Relaxed structures: Pna21 ZnGeN2(010) on I-4 Cu2ZnSnS4(100)

2 cells of ZnGeN2(010) on 1 of Cu2ZnSnS4(100), with [100] along [010]; the film is strained by +3.9% and −0.8% in the plane and −0.5% along its normal. The learned potential PET-MAD placed the film on the substrate, for up to three pairs of terminations. DFT then relaxed up to 6 Å on each side of the interface, with the rest of the substrate held and the rest of the film rigid, and the same atoms of each slab alone.

The interface (18 Cu, 24 Ge, 48 N, 36 S, 9 Sn and 33 Zn atoms), relaxed in r2SCAN+rVV10:
168
Lattice="5.3958 0 0 0 10.7689 0 0 0 56" pbc="T T F"
S 1.843 4.797 6.712
S 3.369 6.274 6.815
Sn 2.123 8.341 7.926
Zn 5.387 5.524 8.101
Cu 2.264 3.329 8.301
Cu 0.347 10.395 8.691
S 1.499 1.409 9.234
S 4.068 4.079 9.387
S 4.008 9.297 9.399
S 1.252 6.74 9.61
Cu 2.706 5.37 10.704
Zn 2.773 10.751 10.697
Sn 0.036 2.68 10.789
Cu 5.345 8.118 10.852
S 4.066 6.667 12.056
S 1.294 9.521 12.066
S 4.011 1.289 12.182
S 1.458 4.083 12.165
Cu 0 0 13.462
Cu 2.698 2.692 13.462
Zn 0 5.385 13.462
Sn 2.698 8.077 13.462
S 1.393 1.3 14.732
S 3.968 4.085 14.767
S 1.305 6.684 14.889
S 4.125 9.469 14.854
Zn 2.698 0 16.16
Sn 0 2.692 16.16
Cu 2.698 5.385 16.16
Cu 0 8.077 16.16
S 4.091 6.684 17.43
S 1.27 9.469 17.465
S 4.003 1.3 17.587
S 1.428 4.085 17.552
Cu 0 0 18.858
Cu 2.698 2.692 18.858
Zn 0 5.385 18.858
Sn 2.698 8.077 18.858
S 1.393 1.3 20.128
S 3.968 4.085 20.163
S 1.305 6.684 20.285
S 4.125 9.469 20.25
Zn 2.698 0 21.555
Sn 0 2.692 21.555
Cu 2.698 5.385 21.555
Cu 0 8.077 21.555
S 4.091 6.684 22.826
S 1.428 4.085 22.948
S 1.27 9.469 22.86
S 4.003 1.3 22.983
Cu 0 0 24.253
Cu 2.698 2.692 24.253
Zn 0 5.385 24.253
Sn 2.698 8.077 24.253
S 1.371 1.282 25.504
S 4.03 4.015 25.552
S 1.249 6.747 25.668
S 4.089 9.526 25.651
Cu 2.709 5.396 26.777
Sn 5.346 2.548 27.031
Cu 0.032 8.208 27.019
Zn 2.586 10.747 26.977
S 1.652 3.867 28.12
S 3.919 6.849 28.061
S 1.221 9.573 28.415
S 3.864 1.173 28.577
Zn 0.212 5.537 28.763
Sn 3.091 8.643 29.809
Cu 2.789 2.667 29.94
Cu 5.015 10.559 30.073
S 4.497 4.203 30.269
S 1.472 6.578 30.362
N 0.222 1.062 31.526
N 0.309 6.93 31.548
Zn 2.815 5.265 31.583
Ge 0.273 2.905 31.696
N 2.065 3.384 31.75
Ge 0.246 8.759 31.654
Zn 2.058 0.466 31.802
N 2.1 9.223 31.767
Zn 5.021 5.777 33.136
N 4.791 3.599 33.211
Ge 3.015 8.417 33.235
N 4.75 9.092 33.235
Zn 4.863 0.378 33.267
Ge 3.031 2.974 33.299
N 3.061 6.495 33.273
N 3.002 1.113 33.417
N 2.269 3.826 34.756
Ge 2.267 5.715 34.794
Zn 0.378 8.381 34.848
N 2.252 9.169 34.756
Ge 2.216 0.295 34.88
Zn 0.394 3.01 34.864
N 0.5 6.31 34.906
N 0.472 0.925 34.961
N 3.182 6.301 36.319
Ge 4.923 0.318 36.447
N 3.163 0.914 36.36
Zn 3.093 3.018 36.432
Ge 4.947 5.705 36.417
Zn 3.096 8.378 36.431
N 4.982 3.813 36.524
N 4.982 9.198 36.524
N 0.298 1.12 37.932
N 0.298 6.504 37.932
Zn 2.186 0.316 38.031
Ge 0.351 3.014 38.022
Zn 2.186 5.7 38.031
Ge 0.351 8.398 38.022
N 2.113 3.609 38.122
N 2.113 8.993 38.122
N 4.812 3.61 39.529
N 4.812 8.994 39.529
Zn 4.883 0.317 39.618
Ge 3.05 3.014 39.628
Zn 4.883 5.701 39.618
Ge 3.05 8.399 39.628
N 2.996 1.119 39.715
N 2.996 6.504 39.715
N 2.284 3.812 41.126
N 2.284 9.196 41.126
Ge 2.228 0.326 41.215
Zn 0.396 3.016 41.222
Ge 2.228 5.71 41.215
Zn 0.396 8.4 41.222
N 0.463 0.92 41.311
N 0.463 6.305 41.311
N 3.161 0.921 42.721
N 3.161 6.306 42.721
Ge 4.926 0.326 42.818
Zn 3.093 3.017 42.813
Ge 4.926 5.71 42.818
Zn 3.093 8.401 42.813
N 4.982 3.813 42.908
N 4.982 9.198 42.908
N 0.298 1.12 44.316
N 0.298 6.504 44.316
Zn 2.186 0.316 44.415
Ge 0.351 3.014 44.407
Zn 2.186 5.7 44.415
Ge 0.351 8.398 44.407
N 2.113 3.609 44.507
N 2.113 8.993 44.507
N 4.823 3.602 45.921
N 4.823 8.987 45.921
Zn 4.867 0.306 45.958
Ge 3.055 3.007 45.997
Zn 4.867 5.69 45.958
Ge 3.055 8.392 45.997
N 2.983 1.11 46.095
N 2.983 6.494 46.095
N 2.296 3.8 47.513
N 2.296 9.185 47.513
Ge 2.219 0.308 47.612
Ge 2.219 5.693 47.612
N 0.478 0.938 47.729
Zn 0.445 2.996 47.678
N 0.478 6.322 47.729
Zn 0.445 8.38 47.678
Ge 4.758 0.084 48.912
Ge 4.758 5.469 48.912
Zn 3.344 2.864 48.997
Zn 3.344 8.248 48.997
N 3.178 0.941 49.072
N 3.178 6.325 49.072
N 4.992 3.789 49.298
N 4.992 9.174 49.298

The strained slab of Pna21 ZnGeN2(010) alone (24 Ge, 48 N and 24 Zn atoms), relaxed in r2SCAN+rVV10:
96
Lattice="5.3958 0 0 0 10.7689 0 0 0 32" pbc="T T F"
N 0.297 1.083 7.132
N 0.297 6.467 7.132
Zn 1.959 0.17 7.415
N 2.106 3.623 7.359
Zn 1.959 5.554 7.415
N 2.106 9.008 7.359
Ge 0.519 2.772 7.496
Ge 0.519 8.156 7.496
Zn 4.839 0.291 8.738
N 4.804 3.617 8.705
Zn 4.839 5.675 8.738
N 4.804 9.001 8.704
Ge 3.063 2.989 8.813
Ge 3.063 8.373 8.813
N 2.994 1.099 8.921
N 2.994 6.484 8.921
N 2.299 3.792 10.335
N 2.299 9.176 10.335
Ge 2.225 0.303 10.425
Ge 2.225 5.688 10.425
N 0.459 0.901 10.503
Zn 0.416 2.99 10.454
N 0.459 6.286 10.503
Zn 0.416 8.374 10.454
N 3.164 0.905 11.925
N 3.164 6.29 11.925
Ge 4.928 0.311 12.009
Zn 3.098 2.992 12.011
Ge 4.928 5.696 12.009
Zn 3.098 8.376 12.011
N 4.984 3.8 12.102
N 4.984 9.184 12.102
N 0.301 1.106 13.509
N 0.301 6.491 13.509
Zn 2.188 0.302 13.608
Ge 0.353 3.001 13.6
Zn 2.188 5.687 13.608
Ge 0.353 8.385 13.6
N 2.115 3.596 13.7
N 2.115 8.98 13.7
N 4.814 3.597 15.106
N 4.814 8.981 15.106
Zn 4.885 0.304 15.196
Ge 3.052 3.001 15.205
Zn 4.885 5.688 15.196
Ge 3.052 8.385 15.205
N 2.998 1.106 15.292
N 2.998 6.491 15.292
N 2.286 3.799 16.703
N 2.286 9.183 16.703
Ge 2.23 0.313 16.792
Zn 0.398 3.003 16.799
Ge 2.23 5.697 16.792
Zn 0.398 8.387 16.799
N 0.466 0.907 16.888
N 0.466 6.291 16.888
N 3.164 0.908 18.298
N 3.164 6.293 18.298
Ge 4.928 0.313 18.395
Zn 3.095 3.004 18.39
Ge 4.928 5.697 18.395
Zn 3.095 8.388 18.39
N 4.984 3.8 18.486
N 4.984 9.184 18.486
N 0.301 1.106 19.894
N 0.301 6.491 19.894
Zn 2.188 0.302 19.992
Ge 0.353 3.001 19.984
Zn 2.188 5.687 19.992
Ge 0.353 8.385 19.984
N 2.115 3.596 20.084
N 2.115 8.98 20.084
Zn 4.869 0.293 21.536
N 4.825 3.589 21.499
Zn 4.869 5.677 21.536
N 4.825 8.973 21.499
Ge 3.057 2.994 21.574
Ge 3.057 8.379 21.574
N 2.985 1.096 21.672
N 2.985 6.481 21.672
N 2.298 3.787 23.091
N 2.298 9.171 23.091
Ge 2.221 0.295 23.189
Ge 2.221 5.679 23.189
N 0.48 0.924 23.306
Zn 0.447 2.983 23.255
N 0.48 6.309 23.306
Zn 0.447 8.367 23.255
Ge 4.76 0.071 24.489
Ge 4.76 5.456 24.489
N 3.18 0.928 24.649
Zn 3.346 2.85 24.574
N 3.18 6.312 24.649
Zn 3.346 8.235 24.574
N 4.994 3.776 24.875
N 4.994 9.161 24.875

The interface (18 Cu, 24 Ge, 48 N, 36 S, 9 Sn and 33 Zn atoms), relaxed in r2SCAN+rVV10:
168
Lattice="5.3958 0 0 0 10.7689 0 0 0 56" pbc="T T F"
S 1.843 4.797 6.537
S 3.369 6.274 6.641
Sn 2.123 8.341 7.751
Zn 5.387 5.524 7.927
Cu 2.264 3.329 8.126
Cu 0.347 10.395 8.516
S 1.499 1.409 9.059
S 4.068 4.079 9.212
S 4.008 9.297 9.224
S 1.252 6.74 9.435
Cu 2.706 5.37 10.53
Zn 2.773 10.751 10.523
Sn 0.036 2.68 10.614
Cu 5.345 8.118 10.677
S 4.066 6.667 11.882
S 1.294 9.521 11.892
S 4.011 1.289 12.008
S 1.458 4.083 11.99
Cu 0 0 13.287
Cu 2.698 2.692 13.287
Zn 0 5.385 13.287
Sn 2.698 8.077 13.287
S 1.393 1.3 14.558
S 3.968 4.085 14.592
S 1.305 6.684 14.715
S 4.125 9.469 14.68
Zn 2.698 0 15.985
Sn 0 2.692 15.985
Cu 2.698 5.385 15.985
Cu 0 8.077 15.985
S 4.091 6.684 17.256
S 1.27 9.469 17.29
S 4.003 1.3 17.413
S 1.428 4.085 17.378
Cu 0 0 18.683
Cu 2.698 2.692 18.683
Zn 0 5.385 18.683
Sn 2.698 8.077 18.683
S 1.393 1.3 19.953
S 3.968 4.085 19.988
S 1.305 6.684 20.11
S 4.125 9.469 20.076
Zn 2.698 0 21.381
Sn 0 2.692 21.381
Cu 2.698 5.385 21.381
Cu 0 8.077 21.381
S 4.091 6.684 22.651
S 1.27 9.469 22.686
S 4.003 1.3 22.808
S 1.428 4.085 22.774
Cu 0 0 24.079
Cu 2.698 2.692 24.079
Zn 0 5.385 24.079
Sn 2.698 8.077 24.079
S 1.436 1.229 25.327
S 3.995 4.037 25.368
S 1.243 6.75 25.495
S 4.093 9.54 25.483
Sn 5.33 2.502 26.717
Cu 2.635 5.34 26.65
Cu 0.117 8.286 26.837
Zn 2.666 10.765 26.893
S 3.919 6.904 27.719
S 1.433 3.916 27.991
S 3.964 1.331 28.327
S 1.282 9.576 28.369
Zn 5.208 5.383 28.742
Cu 5.386 0.101 29.738
Sn 3.057 8.245 29.653
Cu 1.905 3.374 30.076
S 1.367 6.459 30.073
S 4.021 4.496 30.55
N 4.714 0.578 31.567
Zn 4.723 2.558 31.737
Zn 4.688 7.781 31.741
N 4.57 5.632 31.834
N 1.202 3.388 31.909
Ge 1.011 5.255 31.936
N 1.03 8.763 32.036
Ge 0.886 10.557 32.002
N 1.919 0.651 33.259
Zn 3.755 10.585 33.274
Ge 1.962 2.543 33.369
N 1.827 6.058 33.365
Ge 1.92 7.946 33.421
N 3.712 3.106 33.506
Zn 3.666 5.161 33.526
N 3.701 8.496 33.457
N 1.007 3.106 34.887
N 1.002 8.513 34.949
N 4.578 0.606 35.043
Ge 4.642 2.501 34.991
Zn 1.036 5.194 35.022
Ge 4.631 7.919 34.991
Zn 1.075 10.591 35
N 4.566 6.024 35.105
N 3.874 3.313 36.489
N 3.86 8.706 36.488
Zn 1.985 2.515 36.585
Ge 3.809 5.207 36.59
Zn 1.983 7.892 36.605
Ge 3.816 10.595 36.563
N 2.049 0.423 36.671
N 2.049 5.808 36.671
N 4.747 0.425 38.081
N 4.747 5.809 38.081
Zn 4.679 2.52 38.173
Ge 1.116 5.214 38.178
Zn 4.679 7.905 38.173
Ge 1.116 10.598 38.178
N 1.172 3.317 38.269
N 1.172 8.701 38.269
N 1.884 0.623 39.677
N 1.884 6.008 39.677
Ge 1.936 2.517 39.767
Zn 3.772 5.203 39.775
Ge 1.936 7.902 39.767
Zn 3.772 10.588 39.775
N 3.699 3.112 39.867
N 3.699 8.497 39.867
N 1.002 3.113 41.273
N 1.002 8.498 41.273
Ge 4.636 2.518 41.373
Zn 1.073 5.205 41.363
Ge 4.636 7.902 41.373
Zn 1.073 10.589 41.363
N 4.581 0.623 41.46
N 4.581 6.007 41.46
N 3.87 3.315 42.871
N 3.87 8.7 42.871
Zn 1.982 2.519 42.967
Ge 3.814 5.214 42.959
Zn 1.982 7.904 42.967
Ge 3.814 10.598 42.959
N 2.049 0.423 43.055
N 2.049 5.808 43.055
N 4.747 0.425 44.466
N 4.747 5.809 44.466
Zn 4.679 2.52 44.557
Ge 1.116 5.214 44.562
Zn 4.679 7.905 44.557
Ge 1.116 10.598 44.562
N 1.172 3.317 44.653
N 1.172 8.701 44.653
N 1.878 0.617 46.066
Ge 1.933 2.512 46.141
Zn 3.765 5.199 46.117
N 1.878 6.002 46.066
Ge 1.933 7.897 46.141
Zn 3.765 10.583 46.117
N 3.703 3.105 46.238
N 3.703 8.49 46.238
N 1.001 3.112 47.666
N 1.001 8.496 47.666
Ge 4.643 2.533 47.768
Zn 1.035 5.193 47.813
Ge 4.643 7.918 47.768
Zn 1.035 10.578 47.813
N 4.604 0.635 47.864
N 4.604 6.02 47.864
Ge 3.521 5.111 49.041
Ge 3.521 10.495 49.041
Zn 2.114 2.333 49.184
N 3.801 3.345 49.199
Zn 2.114 7.718 49.184
N 3.801 8.73 49.199
N 1.99 0.457 49.48
N 1.99 5.841 49.48

The strained slab of Pna21 ZnGeN2(010) alone (24 Ge, 48 N and 24 Zn atoms), relaxed in r2SCAN+rVV10:
96
Lattice="5.3958 0 0 0 10.7689 0 0 0 32" pbc="T T F"
N 4.675 0.453 7.092
N 4.675 5.838 7.092
Zn 4.795 2.336 7.384
N 1.095 3.348 7.381
Zn 4.795 7.721 7.384
N 1.095 8.733 7.381
Ge 0.822 5.117 7.518
Ge 0.822 10.502 7.518
N 1.904 0.636 8.716
N 1.904 6.021 8.716
Ge 1.94 2.534 8.806
Zn 3.731 5.192 8.757
Ge 1.94 7.919 8.806
Zn 3.731 10.577 8.757
N 3.696 3.121 8.913
N 3.696 8.506 8.913
N 1.006 3.109 10.341
N 1.006 8.494 10.341
Ge 4.635 2.517 10.43
Zn 1.067 5.201 10.443
Ge 4.635 7.901 10.43
Zn 1.067 10.585 10.443
N 4.577 0.624 10.503
N 4.577 6.008 10.503
N 3.866 3.319 11.921
N 3.866 8.704 11.921
Zn 1.982 2.512 12.021
Ge 3.816 5.213 12
Zn 1.982 7.897 12.021
Ge 3.816 10.597 12
N 2.051 0.424 12.101
N 2.051 5.808 12.101
N 4.749 0.425 13.511
N 4.749 5.809 13.511
Zn 4.681 2.521 13.603
Ge 1.118 5.214 13.608
Zn 4.681 7.905 13.603
Ge 1.118 10.598 13.608
N 1.174 3.317 13.698
N 1.174 8.702 13.698
N 1.886 0.623 15.106
N 1.886 6.008 15.106
Ge 1.938 2.518 15.197
Zn 3.773 5.204 15.205
Ge 1.938 7.902 15.197
Zn 3.773 10.588 15.205
N 3.701 3.113 15.296
N 3.701 8.497 15.296
N 1.004 3.114 16.703
N 1.004 8.498 16.703
Ge 4.638 2.518 16.802
Zn 1.075 5.205 16.793
Ge 4.638 7.902 16.802
Zn 1.075 10.589 16.793
N 4.583 0.623 16.889
N 4.583 6.008 16.889
N 3.871 3.316 18.3
N 3.871 8.7 18.3
Zn 1.983 2.52 18.396
Ge 3.816 5.214 18.389
Zn 1.983 7.904 18.396
Ge 3.816 10.598 18.389
N 2.051 0.424 18.485
N 2.051 5.808 18.485
N 4.749 0.425 19.895
N 4.749 5.809 19.895
Zn 4.681 2.521 19.987
Ge 1.118 5.214 19.992
Zn 4.681 7.905 19.987
Ge 1.118 10.598 19.992
N 1.174 3.317 20.083
N 1.174 8.702 20.083
N 1.88 0.617 21.495
Zn 3.767 5.199 21.546
N 1.88 6.002 21.495
Zn 3.767 10.584 21.546
Ge 1.935 2.513 21.571
Ge 1.935 7.897 21.571
N 3.705 3.105 21.668
N 3.705 8.49 21.668
N 1.003 3.112 23.096
N 1.003 8.497 23.096
Ge 4.645 2.534 23.197
Zn 1.037 5.194 23.242
Ge 4.645 7.918 23.197
Zn 1.037 10.578 23.242
N 4.606 0.636 23.294
N 4.606 6.02 23.294
Ge 3.523 5.111 24.47
Ge 3.523 10.495 24.47
Zn 2.116 2.333 24.614
N 3.802 3.345 24.628
Zn 2.116 7.718 24.614
N 3.802 8.73 24.628
N 1.991 0.457 24.909
N 1.991 5.842 24.909

The interface (18 Cu, 24 Ge, 48 N, 36 S, 9 Sn and 33 Zn atoms), relaxed in r2SCAN+rVV10:
168
Lattice="5.3958 0 0 0 10.7689 0 0 0 57.6" pbc="T T F"
S 1.429 9.623 6.925
S 3.938 6.584 6.989
Sn 2.661 8.156 8.238
Cu 0.255 10.191 8.631
Zn 5.148 5.97 8.689
Cu 2.686 2.675 9.456
S 1.24 1.166 9.783
S 4.138 4.163 9.835
S 1.423 6.748 9.933
S 4.058 9.38 9.913
Cu 2.729 5.372 11.21
Cu 0.019 8.05 11.194
Zn 2.709 10.719 11.207
Sn 0.029 2.676 11.298
S 4.102 6.687 12.509
S 1.262 9.462 12.547
S 1.463 4.11 12.644
S 3.975 1.28 12.672
Cu 0 0 13.936
Cu 2.698 2.692 13.936
Zn 0 5.385 13.936
Sn 2.698 8.077 13.936
S 1.393 1.3 15.206
S 3.968 4.085 15.241
S 4.125 9.469 15.329
S 1.305 6.684 15.363
Zn 2.698 0 16.634
Sn 0 2.692 16.634
Cu 2.698 5.385 16.634
Cu 0 8.077 16.634
S 4.091 6.684 17.904
S 1.27 9.469 17.939
S 1.428 4.085 18.026
S 4.003 1.3 18.061
Cu 0 0 19.331
Cu 2.698 2.692 19.331
Zn 0 5.385 19.331
Sn 2.698 8.077 19.331
S 1.393 1.3 20.602
S 3.968 4.085 20.637
S 4.125 9.469 20.724
S 1.305 6.684 20.759
Zn 2.698 0 22.029
Sn 0 2.692 22.029
Cu 2.698 5.385 22.029
Cu 0 8.077 22.029
S 4.091 6.684 23.3
S 1.27 9.469 23.335
S 1.428 4.085 23.422
S 4.003 1.3 23.457
Cu 0 0 24.727
Cu 2.698 2.692 24.727
Zn 0 5.385 24.727
Sn 2.698 8.077 24.727
S 1.39 1.304 25.974
S 3.986 4.064 26.055
S 4.126 9.488 26.093
S 1.335 6.649 26.153
Zn 2.77 0.101 27.401
Sn 5.395 2.648 27.442
Cu 5.362 8.018 27.378
Cu 2.83 5.452 27.465
S 1.363 9.394 28.539
S 4.006 6.874 28.733
S 3.982 1.362 28.902
S 1.548 3.912 28.876
Zn 0.398 5.859 29.384
Cu 5.075 10.261 29.629
Sn 1.643 8.84 30.934
Cu 1.238 3.741 31.033
S 1.899 6.479 31.044
S 3.746 9.943 31.362
N 0.94 3.983 32.87
N 0.948 9.356 32.897
Zn 0.88 6.023 33.021
Ge 4.599 8.732 33.103
Zn 0.891 0.528 33.18
N 4.579 1.502 33.231
N 4.521 6.929 33.188
Ge 4.77 3.267 33.309
N 3.751 4.196 34.503
Ge 3.709 0.664 34.63
Zn 1.925 3.356 34.563
Ge 3.704 6.113 34.585
Zn 1.913 8.706 34.582
N 3.779 9.557 34.558
N 1.956 1.276 34.709
N 1.933 6.647 34.708
N 4.634 6.63 36.142
Ge 1.01 0.662 36.229
N 4.642 1.262 36.151
Zn 4.583 3.349 36.236
Ge 1.005 6.05 36.208
Zn 4.59 8.715 36.215
N 1.073 4.146 36.276
N 1.079 9.538 36.284
N 1.787 1.462 37.71
N 1.777 6.843 37.709
Zn 3.666 0.643 37.82
Ge 1.833 3.355 37.786
Zn 3.662 6.041 37.809
Ge 1.836 8.734 37.788
N 3.598 3.949 37.887
N 3.598 9.334 37.887
N 0.9 3.95 39.298
N 0.9 9.335 39.298
Zn 0.968 0.661 39.389
Ge 4.531 3.355 39.394
Zn 0.968 6.046 39.389
Ge 4.531 8.739 39.394
N 4.475 1.458 39.485
N 4.475 6.842 39.485
N 3.763 4.149 40.893
N 3.763 9.533 40.893
Ge 3.711 0.658 40.983
Zn 1.875 3.345 40.992
Ge 3.711 6.043 40.983
Zn 1.875 8.729 40.992
N 1.948 1.254 41.083
N 1.948 6.638 41.083
N 4.645 1.254 42.49
N 4.645 6.639 42.49
Ge 1.011 0.659 42.589
Zn 4.574 3.346 42.579
Ge 1.011 6.043 42.589
Zn 4.574 8.73 42.579
N 1.065 4.149 42.676
N 1.065 9.533 42.676
N 1.777 1.456 44.087
N 1.777 6.841 44.087
Zn 3.666 0.66 44.183
Ge 1.833 3.355 44.176
Zn 3.666 6.045 44.183
Ge 1.833 8.739 44.176
N 3.598 3.949 44.272
N 3.598 9.334 44.272
N 0.9 3.95 45.682
N 0.9 9.335 45.682
Zn 0.968 0.661 45.774
Ge 4.531 3.355 45.779
Zn 0.968 6.046 45.774
Ge 4.531 8.739 45.779
N 4.475 1.458 45.87
N 4.475 6.842 45.87
Zn 1.882 3.34 47.333
N 3.769 4.143 47.282
Zn 1.882 8.725 47.333
N 3.769 9.527 47.282
Ge 3.714 0.654 47.358
Ge 3.714 6.038 47.358
N 1.944 1.246 47.454
N 1.944 6.631 47.454
N 4.646 1.253 48.882
N 4.646 6.638 48.882
Ge 1.004 0.675 48.984
Zn 4.612 3.335 49.029
Ge 1.004 6.059 48.984
Zn 4.612 8.719 49.029
N 1.043 4.161 49.081
N 1.043 9.546 49.081
Ge 2.126 3.252 50.257
Ge 2.126 8.636 50.257
Zn 3.533 0.474 50.401
N 1.846 1.486 50.415
Zn 3.533 5.859 50.401
N 1.846 6.871 50.415
N 3.657 3.983 50.696
N 3.657 9.367 50.696
